Relaxed structures from a DFT study of these cases:
- a 2-atom Ta cluster on Mo(110)
- a single Ta adatom on Mo(110)
- a 3-atom Ta cluster on Mo(110)
- a 4-atom Ta cluster on Mo(110)
- a 5-atom Ta cluster on Mo(110)
- a 6-atom Ta cluster on Mo(110)

They can include metastable forms and reference structures, such as a clean host or a free molecule. Learned potentials proposed many of the starting structures, and made any amorphous part.

A slab (Mo96Ta5), relaxed in r2SCAN+rVV10 with the first 48 atoms held:
101
Lattice="10.8887 -7.6995 0 7.2591 10.266 0 0 0 25.2" pbc="T T F"
Mo 7.259 -5.133 2
Mo 9.981 -5.133 2
Mo 3.63 -2.566 2
Mo 6.352 -2.566 2
Mo 9.074 -2.566 2
Mo 11.796 -2.566 2
Mo 0 0 2
Mo 2.722 0 2
Mo 5.444 0 2
Mo 8.166 0 2
Mo 10.889 0 2
Mo 13.611 0 2
Mo 1.815 2.566 2
Mo 4.537 2.566 2
Mo 7.259 2.566 2
Mo 9.981 2.566 2
Mo 12.704 2.566 2
Mo 15.426 2.566 2
Mo 3.63 5.133 2
Mo 6.352 5.133 2
Mo 9.074 5.133 2
Mo 11.796 5.133 2
Mo 5.444 7.7 2
Mo 8.166 7.7 2
Mo 9.074 -6.416 4.223
Mo 5.444 -3.85 4.223
Mo 8.166 -3.85 4.223
Mo 10.889 -3.85 4.223
Mo 1.815 -1.283 4.223
Mo 4.537 -1.283 4.223
Mo 7.259 -1.283 4.223
Mo 9.981 -1.283 4.223
Mo 12.704 -1.283 4.223
Mo 0.907 1.283 4.223
Mo 3.63 1.283 4.223
Mo 6.352 1.283 4.223
Mo 9.074 1.283 4.223
Mo 11.796 1.283 4.223
Mo 14.518 1.283 4.223
Mo 2.722 3.85 4.223
Mo 5.444 3.85 4.223
Mo 8.166 3.85 4.223
Mo 10.889 3.85 4.223
Mo 13.611 3.85 4.223
Mo 4.537 6.416 4.223
Mo 7.259 6.416 4.223
Mo 9.981 6.416 4.223
Mo 6.352 8.983 4.223
Mo 11.794 -2.547 6.439
Mo 0.001 0.001 6.432
Mo 8.163 -0.005 6.446
Mo 1.814 2.565 6.432
Mo 4.556 2.571 6.438
Mo 9.981 2.567 6.442
Mo 15.406 2.562 6.439
Mo 11.8 5.138 6.446
Mo 3.646 5.156 6.424
Mo 5.428 7.676 6.424
Mo 8.168 7.68 6.438
Mo 9.989 -5.138 6.461
Mo 6.352 -2.567 6.468
Mo 9.079 -2.561 6.459
Mo 2.714 0.006 6.461
Mo 5.448 0.007 6.46
Mo 10.878 0.006 6.452
Mo 13.593 0.013 6.465
Mo 7.268 2.559 6.452
Mo 12.694 2.574 6.452
Mo 6.37 5.12 6.466
Mo 9.084 5.127 6.452
Mo 14.515 5.127 6.46
Mo 10.884 7.694 6.46
Mo 2.77 3.918 8.488
Mo 6.303 8.914 8.489
Mo 5.453 -3.837 8.62
Mo 7.25 -1.297 8.62
Mo 9.947 -1.283 8.613
Mo 12.668 -1.248 8.583
Mo 6.363 1.251 8.613
Mo 9.073 1.282 8.584
Mo 11.779 1.295 8.596
Mo 14.473 1.305 8.582
Mo 5.489 3.828 8.583
Mo 8.184 3.837 8.596
Mo 10.889 3.851 8.584
Mo 13.599 3.882 8.613
Mo 4.537 6.416 8.554
Mo 7.294 6.381 8.583
Mo 10.016 6.416 8.613
Mo 8.164 -3.848 8.675
Mo 10.898 -3.826 8.702
Mo 4.54 -1.285 8.674
Mo 3.648 1.3 8.701
Mo 16.314 3.833 8.702
Mo 9.064 8.959 8.702
Mo 0.907 1.283 8.779
Ta 2.094 2.961 10.632
Ta 6.98 9.871 10.632
Ta 9.931 -5.098 10.736
Ta 2.773 -0.036 10.736
Ta 0.908 1.283 12.019

A slab (Mo96Ta5), relaxed in RPBE with the first 48 atoms held:
101
Lattice="10.9981 -7.7769 0 7.3321 10.3691 0 0 0 25.4533" pbc="T T F"
Mo 7.332 -5.185 2.02
Mo 10.081 -5.185 2.02
Mo 3.667 -2.592 2.02
Mo 6.416 -2.592 2.02
Mo 9.165 -2.592 2.02
Mo 11.915 -2.592 2.02
Mo 0 0 2.02
Mo 2.749 0 2.02
Mo 5.499 0 2.02
Mo 8.248 0 2.02
Mo 10.998 0 2.02
Mo 13.748 0 2.02
Mo 1.833 2.592 2.02
Mo 4.583 2.592 2.02
Mo 7.332 2.592 2.02
Mo 10.081 2.592 2.02
Mo 12.832 2.592 2.02
Mo 15.581 2.592 2.02
Mo 3.667 5.185 2.02
Mo 6.416 5.185 2.02
Mo 9.165 5.185 2.02
Mo 11.915 5.185 2.02
Mo 5.499 7.777 2.02
Mo 8.248 7.777 2.02
Mo 9.165 -6.481 4.265
Mo 5.499 -3.889 4.265
Mo 8.248 -3.889 4.265
Mo 10.998 -3.889 4.265
Mo 1.833 -1.296 4.265
Mo 4.583 -1.296 4.265
Mo 7.332 -1.296 4.265
Mo 10.081 -1.296 4.265
Mo 12.832 -1.296 4.265
Mo 0.916 1.296 4.265
Mo 3.667 1.296 4.265
Mo 6.416 1.296 4.265
Mo 9.165 1.296 4.265
Mo 11.915 1.296 4.265
Mo 14.664 1.296 4.265
Mo 2.749 3.889 4.265
Mo 5.499 3.889 4.265
Mo 8.248 3.889 4.265
Mo 10.998 3.889 4.265
Mo 13.748 3.889 4.265
Mo 4.583 6.48 4.265
Mo 7.332 6.48 4.265
Mo 10.081 6.48 4.265
Mo 6.416 9.073 4.265
Mo 7.342 -5.188 6.522
Mo 10.076 -5.178 6.514
Mo 6.412 -2.606 6.526
Mo 9.162 -2.592 6.516
Mo 11.916 -2.575 6.521
Mo 2.747 -0.018 6.49
Mo 5.497 -0.006 6.511
Mo 8.251 0.004 6.523
Mo 10.994 -0.002 6.51
Mo 13.74 0.005 6.519
Mo 16.475 -0.006 6.517
Mo 1.85 2.614 6.475
Mo 4.59 2.604 6.497
Mo 7.344 2.612 6.506
Mo 10.087 2.589 6.518
Mo 12.833 2.594 6.509
Mo 15.568 2.584 6.514
Mo 3.678 5.203 6.524
Mo 6.427 5.195 6.523
Mo 9.177 5.177 6.531
Mo 11.92 5.18 6.519
Mo 8.231 7.758 6.518
Mo 10.976 7.763 6.516
Mo 7.328 10.353 6.482
Mo 11.914 -6.442 8.671
Mo 8.25 -3.889 8.71
Mo 10.938 -3.827 8.718
Mo 13.732 -3.848 8.745
Mo 7.386 -1.348 8.711
Mo 10.075 -1.283 8.697
Mo 12.809 -1.289 8.683
Mo 15.566 -1.273 8.654
Mo 3.655 1.288 8.726
Mo 9.179 1.274 8.679
Mo 11.914 1.312 8.662
Mo 14.644 1.33 8.68
Mo 5.495 3.879 8.688
Mo 8.266 3.85 8.665
Mo 11.019 3.867 8.67
Mo 13.753 3.888 8.678
Mo 7.341 6.459 8.654
Mo 10.118 6.467 8.668
Mo 12.85 6.465 8.681
Mo 6.415 9.07 8.692
Mo 4.594 -1.317 8.76
Mo 6.426 1.295 8.767
Mo 16.488 3.876 8.765
Mo 9.138 9.055 8.758
Ta 10.947 -7.641 10.703
Ta 12.681 -5.167 10.776
Ta 5.56 -0.02 10.768
Ta 4.532 2.551 10.803
Ta 2.771 0.041 10.871

A slab (Mo96Ta5), relaxed in PBEsol with the first 48 atoms held:
101
Lattice="10.8412 -7.6659 0 7.2275 10.2212 0 0 0 25.0901" pbc="T T F"
Mo 7.227 -5.111 1.991
Mo 9.938 -5.111 1.991
Mo 3.614 -2.555 1.991
Mo 6.324 -2.555 1.991
Mo 9.034 -2.555 1.991
Mo 11.745 -2.555 1.991
Mo 0 0 1.991
Mo 2.71 0 1.991
Mo 5.42 0 1.991
Mo 8.13 0 1.991
Mo 10.841 0 1.991
Mo 13.552 0 1.991
Mo 1.807 2.555 1.991
Mo 4.517 2.555 1.991
Mo 7.227 2.555 1.991
Mo 9.937 2.555 1.991
Mo 12.649 2.555 1.991
Mo 15.359 2.555 1.991
Mo 3.614 5.111 1.991
Mo 6.324 5.111 1.991
Mo 9.035 5.111 1.991
Mo 11.745 5.111 1.991
Mo 5.42 7.666 1.991
Mo 8.13 7.666 1.991
Mo 9.034 -6.388 4.205
Mo 5.42 -3.833 4.205
Mo 8.13 -3.833 4.205
Mo 10.841 -3.833 4.205
Mo 1.807 -1.277 4.205
Mo 4.517 -1.277 4.205
Mo 7.227 -1.278 4.205
Mo 9.938 -1.278 4.205
Mo 12.649 -1.277 4.205
Mo 0.903 1.277 4.205
Mo 3.614 1.277 4.205
Mo 6.324 1.277 4.205
Mo 9.034 1.277 4.205
Mo 11.745 1.277 4.205
Mo 14.455 1.277 4.205
Mo 2.71 3.833 4.205
Mo 5.42 3.833 4.205
Mo 8.13 3.833 4.205
Mo 10.841 3.833 4.205
Mo 13.552 3.833 4.205
Mo 4.517 6.388 4.205
Mo 7.227 6.388 4.205
Mo 9.938 6.388 4.205
Mo 6.324 8.944 4.205
Mo 7.236 -5.112 6.425
Mo 9.93 -5.102 6.418
Mo 12.661 -5.088 6.381
Mo 6.323 -2.569 6.429
Mo 9.031 -2.555 6.421
Mo 11.743 -2.539 6.425
Mo 14.464 -2.539 6.429
Mo 2.71 -0.018 6.395
Mo 5.422 -0.008 6.415
Mo 8.134 0.001 6.427
Mo 10.837 -0.002 6.414
Mo 13.544 0.005 6.424
Mo 16.242 -0.004 6.424
Mo 15.348 2.55 6.419
Mo 4.523 2.565 6.401
Mo 7.237 2.57 6.412
Mo 9.942 2.551 6.421
Mo 12.65 2.558 6.413
Mo 6.334 5.119 6.429
Mo 9.045 5.103 6.434
Mo 11.75 5.107 6.423
Mo 8.116 7.649 6.423
Mo 10.824 7.654 6.421
Mo 7.224 10.208 6.388
Mo 11.745 -6.348 8.532
Mo 15.343 -1.251 8.535
Mo 11.746 1.293 8.539
Mo 8.151 3.797 8.545
Mo 10.859 3.814 8.549
Mo 7.237 6.363 8.536
Mo 9.973 6.368 8.548
Mo 8.127 -3.835 8.588
Mo 10.777 -3.771 8.596
Mo 13.537 -3.786 8.612
Mo 4.528 -1.304 8.628
Mo 7.28 -1.327 8.589
Mo 9.934 -1.26 8.576
Mo 12.626 -1.266 8.563
Mo 3.602 1.269 8.586
Mo 6.338 1.278 8.636
Mo 9.051 1.257 8.557
Mo 14.436 1.309 8.56
Mo 5.42 3.828 8.563
Mo 13.552 3.831 8.554
Mo 16.25 3.823 8.636
Mo 12.668 6.369 8.561
Mo 6.32 8.937 8.567
Mo 9.007 8.92 8.627
Ta 10.796 -7.53 10.54
Ta 12.507 -5.093 10.61
Ta 5.465 -0.013 10.606
Ta 4.467 2.522 10.636
Ta 2.726 0.034 10.702

A slab (Mo96Ta5), relaxed in RPBE with the first 48 atoms held:
101
Lattice="10.9981 -7.7769 0 7.3321 10.3691 0 0 0 25.4533" pbc="T T F"
Mo 7.332 -5.185 2.02
Mo 10.081 -5.185 2.02
Mo 3.667 -2.592 2.02
Mo 6.416 -2.592 2.02
Mo 9.165 -2.592 2.02
Mo 11.915 -2.592 2.02
Mo 0 0 2.02
Mo 2.749 0 2.02
Mo 5.499 0 2.02
Mo 8.248 0 2.02
Mo 10.998 0 2.02
Mo 13.748 0 2.02
Mo 1.833 2.592 2.02
Mo 4.583 2.592 2.02
Mo 7.332 2.592 2.02
Mo 10.081 2.592 2.02
Mo 12.832 2.592 2.02
Mo 15.581 2.592 2.02
Mo 3.667 5.185 2.02
Mo 6.416 5.185 2.02
Mo 9.165 5.185 2.02
Mo 11.915 5.185 2.02
Mo 5.499 7.777 2.02
Mo 8.248 7.777 2.02
Mo 9.165 -6.481 4.265
Mo 5.499 -3.889 4.265
Mo 8.248 -3.889 4.265
Mo 10.998 -3.889 4.265
Mo 1.833 -1.296 4.265
Mo 4.583 -1.296 4.265
Mo 7.332 -1.296 4.265
Mo 10.081 -1.296 4.265
Mo 12.832 -1.296 4.265
Mo 0.916 1.296 4.265
Mo 3.667 1.296 4.265
Mo 6.416 1.296 4.265
Mo 9.165 1.296 4.265
Mo 11.915 1.296 4.265
Mo 14.664 1.296 4.265
Mo 2.749 3.889 4.265
Mo 5.499 3.889 4.265
Mo 8.248 3.889 4.265
Mo 10.998 3.889 4.265
Mo 13.748 3.889 4.265
Mo 4.583 6.48 4.265
Mo 7.332 6.48 4.265
Mo 10.081 6.48 4.265
Mo 6.416 9.073 4.265
Mo 10.092 -5.192 6.53
Mo 6.415 -2.592 6.537
Mo 9.172 -2.59 6.528
Mo 11.914 -2.574 6.502
Mo 0.002 0.002 6.496
Mo 2.74 0.007 6.53
Mo 5.499 0.007 6.528
Mo 8.243 -0.008 6.513
Mo 10.986 0.005 6.517
Mo 13.728 0.014 6.528
Mo 1.831 2.59 6.496
Mo 4.6 2.597 6.502
Mo 7.341 2.583 6.517
Mo 10.082 2.592 6.507
Mo 12.822 2.602 6.517
Mo 15.563 2.587 6.502
Mo 3.683 5.209 6.484
Mo 6.436 5.17 6.528
Mo 9.177 5.179 6.517
Mo 11.92 5.193 6.513
Mo 14.664 5.177 6.528
Mo 5.482 7.752 6.484
Mo 8.25 7.759 6.503
Mo 10.991 7.774 6.528
Mo 2.796 3.955 8.569
Mo 4.582 6.481 8.623
Mo 6.369 9.007 8.569
Mo 5.509 -3.875 8.698
Mo 7.323 -1.31 8.698
Mo 10.051 -1.296 8.692
Mo 12.795 -1.263 8.656
Mo 6.426 1.267 8.692
Mo 9.165 1.296 8.664
Mo 11.897 1.309 8.674
Mo 14.621 1.319 8.656
Mo 5.542 3.866 8.656
Mo 8.266 3.876 8.674
Mo 10.998 3.889 8.664
Mo 13.737 3.917 8.692
Mo 7.368 6.448 8.656
Mo 10.112 6.481 8.692
Mo 8.247 -3.887 8.757
Mo 11.008 -3.867 8.794
Mo 4.585 -1.298 8.757
Mo 3.683 1.313 8.795
Mo 16.48 3.871 8.794
Mo 9.155 9.051 8.794
Mo 0.916 1.296 8.881
Ta 2.111 2.985 10.748
Ta 7.054 9.976 10.748
Ta 10.035 -5.152 10.854
Ta 2.795 -0.033 10.855
Ta 0.916 1.296 12.187

A slab (Mo96Ta5), relaxed in PBEsol with the first 48 atoms held:
101
Lattice="10.8412 -7.6659 0 7.2275 10.2212 0 0 0 25.0901" pbc="T T F"
Mo 7.227 -5.111 1.991
Mo 9.938 -5.111 1.991
Mo 3.614 -2.555 1.991
Mo 6.324 -2.555 1.991
Mo 9.034 -2.555 1.991
Mo 11.745 -2.555 1.991
Mo 0 0 1.991
Mo 2.71 0 1.991
Mo 5.42 0 1.991
Mo 8.13 0 1.991
Mo 10.841 0 1.991
Mo 13.552 0 1.991
Mo 1.807 2.555 1.991
Mo 4.517 2.555 1.991
Mo 7.227 2.555 1.991
Mo 9.937 2.555 1.991
Mo 12.649 2.555 1.991
Mo 15.359 2.555 1.991
Mo 3.614 5.111 1.991
Mo 6.324 5.111 1.991
Mo 9.035 5.111 1.991
Mo 11.745 5.111 1.991
Mo 5.42 7.666 1.991
Mo 8.13 7.666 1.991
Mo 9.034 -6.388 4.205
Mo 5.42 -3.833 4.205
Mo 8.13 -3.833 4.205
Mo 10.841 -3.833 4.205
Mo 1.807 -1.277 4.205
Mo 4.517 -1.277 4.205
Mo 7.227 -1.278 4.205
Mo 9.938 -1.278 4.205
Mo 12.649 -1.277 4.205
Mo 0.903 1.277 4.205
Mo 3.614 1.277 4.205
Mo 6.324 1.277 4.205
Mo 9.034 1.277 4.205
Mo 11.745 1.277 4.205
Mo 14.455 1.277 4.205
Mo 2.71 3.833 4.205
Mo 5.42 3.833 4.205
Mo 8.13 3.833 4.205
Mo 10.841 3.833 4.205
Mo 13.552 3.833 4.205
Mo 4.517 6.388 4.205
Mo 7.227 6.388 4.205
Mo 9.938 6.388 4.205
Mo 6.324 8.944 4.205
Mo 9.946 -5.116 6.436
Mo 6.324 -2.555 6.44
Mo 9.038 -2.554 6.431
Mo 11.741 -2.541 6.408
Mo 0.003 0.004 6.403
Mo 2.702 0.006 6.436
Mo 5.421 0.004 6.431
Mo 8.125 -0.009 6.417
Mo 10.829 0.004 6.422
Mo 13.532 0.014 6.429
Mo 7.235 2.546 6.421
Mo 1.804 2.552 6.403
Mo 4.532 2.556 6.408
Mo 9.938 2.555 6.41
Mo 12.64 2.565 6.422
Mo 15.344 2.554 6.408
Mo 3.631 5.134 6.387
Mo 6.343 5.097 6.429
Mo 9.046 5.106 6.422
Mo 11.751 5.119 6.417
Mo 14.455 5.106 6.431
Mo 5.404 7.642 6.387
Mo 8.135 7.652 6.408
Mo 10.837 7.664 6.431
Mo 2.761 3.905 8.442
Mo 6.273 8.872 8.442
Mo 12.613 -1.242 8.535
Mo 9.035 1.279 8.541
Mo 14.409 1.299 8.535
Mo 5.466 3.812 8.535
Mo 10.84 3.832 8.541
Mo 4.517 6.388 8.503
Mo 7.263 6.352 8.535
Mo 5.428 -3.823 8.575
Mo 8.126 -3.829 8.631
Mo 4.523 -1.282 8.631
Mo 7.221 -1.288 8.575
Mo 9.908 -1.276 8.57
Mo 6.335 1.25 8.57
Mo 11.727 1.29 8.552
Mo 8.149 3.82 8.553
Mo 13.54 3.86 8.57
Mo 9.967 6.386 8.57
Mo 10.854 -3.806 8.661
Mo 0.903 1.278 8.745
Mo 3.635 1.298 8.661
Mo 16.241 3.812 8.661
Mo 9.022 8.917 8.661
Ta 2.084 2.947 10.581
Ta 6.95 9.829 10.581
Ta 9.891 -5.078 10.687
Ta 2.757 -0.033 10.688
Ta 0.903 1.278 11.983

A slab (Mo96Ta6, net moment 1.1 μB), relaxed in r2SCAN+rVV10 with the first 48 atoms held:
102
Lattice="10.8887 -7.6995 0 7.2591 10.266 0 0 0 25.2" pbc="T T F"
Mo 7.259 -5.133 2
Mo 9.981 -5.133 2
Mo 3.63 -2.566 2
Mo 6.352 -2.566 2
Mo 9.074 -2.566 2
Mo 11.796 -2.566 2
Mo 0 0 2
Mo 2.722 0 2
Mo 5.444 0 2
Mo 8.166 0 2
Mo 10.889 0 2
Mo 13.611 0 2
Mo 1.815 2.566 2
Mo 4.537 2.566 2
Mo 7.259 2.566 2
Mo 9.981 2.566 2
Mo 12.704 2.566 2
Mo 15.426 2.566 2
Mo 3.63 5.133 2
Mo 6.352 5.133 2
Mo 9.074 5.133 2
Mo 11.796 5.133 2
Mo 5.444 7.7 2
Mo 8.166 7.7 2
Mo 9.074 -6.416 4.223
Mo 5.444 -3.85 4.223
Mo 8.166 -3.85 4.223
Mo 10.889 -3.85 4.223
Mo 1.815 -1.283 4.223
Mo 4.537 -1.283 4.223
Mo 7.259 -1.283 4.223
Mo 9.981 -1.283 4.223
Mo 12.704 -1.283 4.223
Mo 0.907 1.283 4.223
Mo 3.63 1.283 4.223
Mo 6.352 1.283 4.223
Mo 9.074 1.283 4.223
Mo 11.796 1.283 4.223
Mo 14.518 1.283 4.223
Mo 2.722 3.85 4.223
Mo 5.444 3.85 4.223
Mo 8.166 3.85 4.223
Mo 10.889 3.85 4.223
Mo 13.611 3.85 4.223
Mo 4.537 6.416 4.223
Mo 7.259 6.416 4.223
Mo 9.981 6.416 4.223
Mo 6.352 8.983 4.223
Mo 7.253 -5.127 6.442
Mo 9.985 -5.118 6.431
Mo 12.705 -5.121 6.435
Mo 9.086 -2.547 6.448
Mo 2.728 -0.006 6.442
Mo 8.164 0.003 6.449
Mo 12.693 2.55 6.44
Mo 4.548 2.583 6.44
Mo 7.263 2.564 6.45
Mo 9.977 2.569 6.45
Mo 15.424 2.555 6.435
Mo 9.077 5.13 6.449
Mo 8.154 7.68 6.449
Mo 7.255 10.251 6.431
Mo 6.351 -2.553 6.452
Mo 11.811 -2.551 6.456
Mo 5.449 0.006 6.452
Mo 10.876 0.007 6.465
Mo 13.6 -0.01 6.459
Mo 16.319 -0.016 6.456
Mo 3.641 5.143 6.459
Mo 6.364 5.126 6.465
Mo 11.792 5.127 6.452
Mo 10.889 7.686 6.451
Mo 9.084 -6.404 8.634
Mo 11.786 -6.428 8.634
Mo 5.402 -3.808 8.648
Mo 4.579 -1.325 8.648
Mo 7.236 -1.267 8.619
Mo 9.954 -1.27 8.595
Mo 12.695 -1.259 8.582
Mo 6.366 1.261 8.599
Mo 9.067 1.304 8.592
Mo 11.776 1.318 8.589
Mo 14.511 1.281 8.604
Mo 5.465 3.815 8.589
Mo 8.173 3.828 8.592
Mo 2.729 3.852 8.604
Mo 10.874 3.872 8.599
Mo 4.545 6.392 8.582
Mo 7.286 6.403 8.595
Mo 10.005 6.4 8.619
Mo 8.137 -3.819 8.663
Mo 10.883 -3.804 8.668
Mo 3.637 1.289 8.679
Mo 13.603 3.844 8.679
Mo 6.357 8.937 8.668
Mo 9.104 8.952 8.663
Ta 12.68 -5.154 10.687
Ta 2.799 -0.016 10.66
Ta 15.449 2.587 10.687
Ta 14.441 5.149 10.66
Ta 9.895 -5.12 10.764
Ta 0.086 -0.013 10.764

A slab (Mo96Ta6), relaxed in r2SCAN+rVV10 with the first 48 atoms held:
102
Lattice="10.8887 -7.6995 0 7.2591 10.266 0 0 0 25.2" pbc="T T F"
Mo 7.259 -5.133 2
Mo 9.981 -5.133 2
Mo 3.63 -2.566 2
Mo 6.352 -2.566 2
Mo 9.074 -2.566 2
Mo 11.796 -2.566 2
Mo 0 0 2
Mo 2.722 0 2
Mo 5.444 0 2
Mo 8.166 0 2
Mo 10.889 0 2
Mo 13.611 0 2
Mo 1.815 2.566 2
Mo 4.537 2.566 2
Mo 7.259 2.566 2
Mo 9.981 2.566 2
Mo 12.704 2.566 2
Mo 15.426 2.566 2
Mo 3.63 5.133 2
Mo 6.352 5.133 2
Mo 9.074 5.133 2
Mo 11.796 5.133 2
Mo 5.444 7.7 2
Mo 8.166 7.7 2
Mo 9.074 -6.416 4.223
Mo 5.444 -3.85 4.223
Mo 8.166 -3.85 4.223
Mo 10.889 -3.85 4.223
Mo 1.815 -1.283 4.223
Mo 4.537 -1.283 4.223
Mo 7.259 -1.283 4.223
Mo 9.981 -1.283 4.223
Mo 12.704 -1.283 4.223
Mo 0.907 1.283 4.223
Mo 3.63 1.283 4.223
Mo 6.352 1.283 4.223
Mo 9.074 1.283 4.223
Mo 11.796 1.283 4.223
Mo 14.518 1.283 4.223
Mo 2.722 3.85 4.223
Mo 5.444 3.85 4.223
Mo 8.166 3.85 4.223
Mo 10.889 3.85 4.223
Mo 13.611 3.85 4.223
Mo 4.537 6.416 4.223
Mo 7.259 6.416 4.223
Mo 9.981 6.416 4.223
Mo 6.352 8.983 4.223
Mo 6.356 -2.56 6.447
Mo 11.785 -2.588 6.426
Mo 10.865 0.004 6.438
Mo 13.622 0.002 6.435
Mo 1.789 2.53 6.416
Mo 4.521 2.549 6.426
Mo 7.27 2.545 6.438
Mo 3.633 5.138 6.421
Mo 6.349 5.144 6.435
Mo 11.799 5.137 6.448
Mo 7.258 -5.127 6.452
Mo 9.959 -5.129 6.469
Mo 3.636 -2.565 6.452
Mo 9.068 -2.563 6.462
Mo 0.005 0.007 6.452
Mo 2.733 -0.02 6.469
Mo 5.45 -0.005 6.462
Mo 8.172 0.008 6.455
Mo 9.986 2.573 6.455
Mo 12.705 2.586 6.451
Mo 15.428 2.573 6.458
Mo 9.092 5.141 6.451
Mo 5.438 7.69 6.46
Mo 8.172 7.704 6.458
Mo 9.054 -6.385 8.594
Mo 5.454 -3.835 8.584
Mo 8.161 -3.83 8.614
Mo 10.848 -3.827 8.633
Mo 1.851 -1.291 8.594
Mo 4.557 -1.282 8.614
Mo 7.268 -1.271 8.584
Mo 9.983 -1.28 8.643
Mo 12.656 -1.233 8.571
Mo 0.9 1.273 8.567
Mo 3.665 1.252 8.633
Mo 6.354 1.286 8.643
Mo 9.089 1.305 8.62
Mo 11.784 1.351 8.642
Mo 2.657 3.757 8.574
Mo 5.507 3.822 8.571
Mo 8.234 3.86 8.643
Mo 10.899 3.865 8.622
Mo 13.592 3.864 8.61
Mo 10 6.404 8.61
Mo 6.35 8.981 8.586
Mo 14.508 1.313 8.667
Mo 7.29 6.417 8.667
Mo 4.476 6.33 8.787
Ta 12.727 -2.673 10.73
Ta 13.473 0.044 10.697
Ta 4.126 3.409 10.73
Ta 6.439 5.018 10.698
Ta 5.481 7.752 10.697
Ta 4.123 5.831 11.907

A slab (Mo96Ta6), relaxed in RPBE with the first 48 atoms held:
102
Lattice="10.9981 -7.7769 0 7.3321 10.3691 0 0 0 25.4533" pbc="T T F"
Mo 7.332 -5.185 2.02
Mo 10.081 -5.185 2.02
Mo 3.667 -2.592 2.02
Mo 6.416 -2.592 2.02
Mo 9.165 -2.592 2.02
Mo 11.915 -2.592 2.02
Mo 0 0 2.02
Mo 2.749 0 2.02
Mo 5.499 0 2.02
Mo 8.248 0 2.02
Mo 10.998 0 2.02
Mo 13.748 0 2.02
Mo 1.833 2.592 2.02
Mo 4.583 2.592 2.02
Mo 7.332 2.592 2.02
Mo 10.081 2.592 2.02
Mo 12.832 2.592 2.02
Mo 15.581 2.592 2.02
Mo 3.667 5.185 2.02
Mo 6.416 5.185 2.02
Mo 9.165 5.185 2.02
Mo 11.915 5.185 2.02
Mo 5.499 7.777 2.02
Mo 8.248 7.777 2.02
Mo 9.165 -6.481 4.265
Mo 5.499 -3.889 4.265
Mo 8.248 -3.889 4.265
Mo 10.998 -3.889 4.265
Mo 1.833 -1.296 4.265
Mo 4.583 -1.296 4.265
Mo 7.332 -1.296 4.265
Mo 10.081 -1.296 4.265
Mo 12.832 -1.296 4.265
Mo 0.916 1.296 4.265
Mo 3.667 1.296 4.265
Mo 6.416 1.296 4.265
Mo 9.165 1.296 4.265
Mo 11.915 1.296 4.265
Mo 14.664 1.296 4.265
Mo 2.749 3.889 4.265
Mo 5.499 3.889 4.265
Mo 8.248 3.889 4.265
Mo 10.998 3.889 4.265
Mo 13.748 3.889 4.265
Mo 4.583 6.48 4.265
Mo 7.332 6.48 4.265
Mo 10.081 6.48 4.265
Mo 6.416 9.073 4.265
Mo 7.33 -5.18 6.509
Mo 10.091 -5.168 6.497
Mo 12.832 -5.172 6.497
Mo 6.416 -2.579 6.518
Mo 9.181 -2.575 6.514
Mo 11.931 -2.577 6.522
Mo 2.752 -0.004 6.509
Mo 5.501 0.006 6.517
Mo 8.245 0.001 6.514
Mo 10.985 0.006 6.53
Mo 13.735 -0.011 6.522
Mo 16.48 -0.016 6.522
Mo 4.593 2.612 6.502
Mo 7.336 2.59 6.514
Mo 10.078 2.594 6.514
Mo 12.82 2.573 6.502
Mo 15.579 2.579 6.497
Mo 3.679 5.196 6.522
Mo 6.428 5.179 6.53
Mo 9.168 5.184 6.514
Mo 11.913 5.179 6.517
Mo 8.233 7.76 6.514
Mo 10.997 7.764 6.518
Mo 7.322 10.353 6.497
Mo 9.172 -6.467 8.731
Mo 5.453 -3.844 8.726
Mo 4.628 -1.34 8.726
Mo 7.312 -1.279 8.693
Mo 10.056 -1.286 8.672
Mo 12.821 -1.275 8.656
Mo 0.909 1.283 8.731
Mo 6.429 1.278 8.674
Mo 9.16 1.318 8.668
Mo 11.893 1.331 8.665
Mo 14.656 1.298 8.686
Mo 2.757 3.886 8.686
Mo 5.521 3.854 8.665
Mo 8.254 3.867 8.668
Mo 10.985 3.906 8.674
Mo 4.593 6.459 8.656
Mo 7.358 6.471 8.672
Mo 10.102 6.464 8.694
Mo 8.216 -3.861 8.751
Mo 10.99 -3.847 8.76
Mo 3.677 1.304 8.759
Mo 13.736 3.881 8.759
Mo 6.423 9.032 8.76
Mo 9.198 9.045 8.751
Ta 2.839 -0.013 10.769
Ta 1.837 2.572 10.793
Ta 15.576 2.612 10.793
Ta 14.575 5.197 10.769
Ta 9.996 -5.178 10.87
Ta 0.086 -0.006 10.87
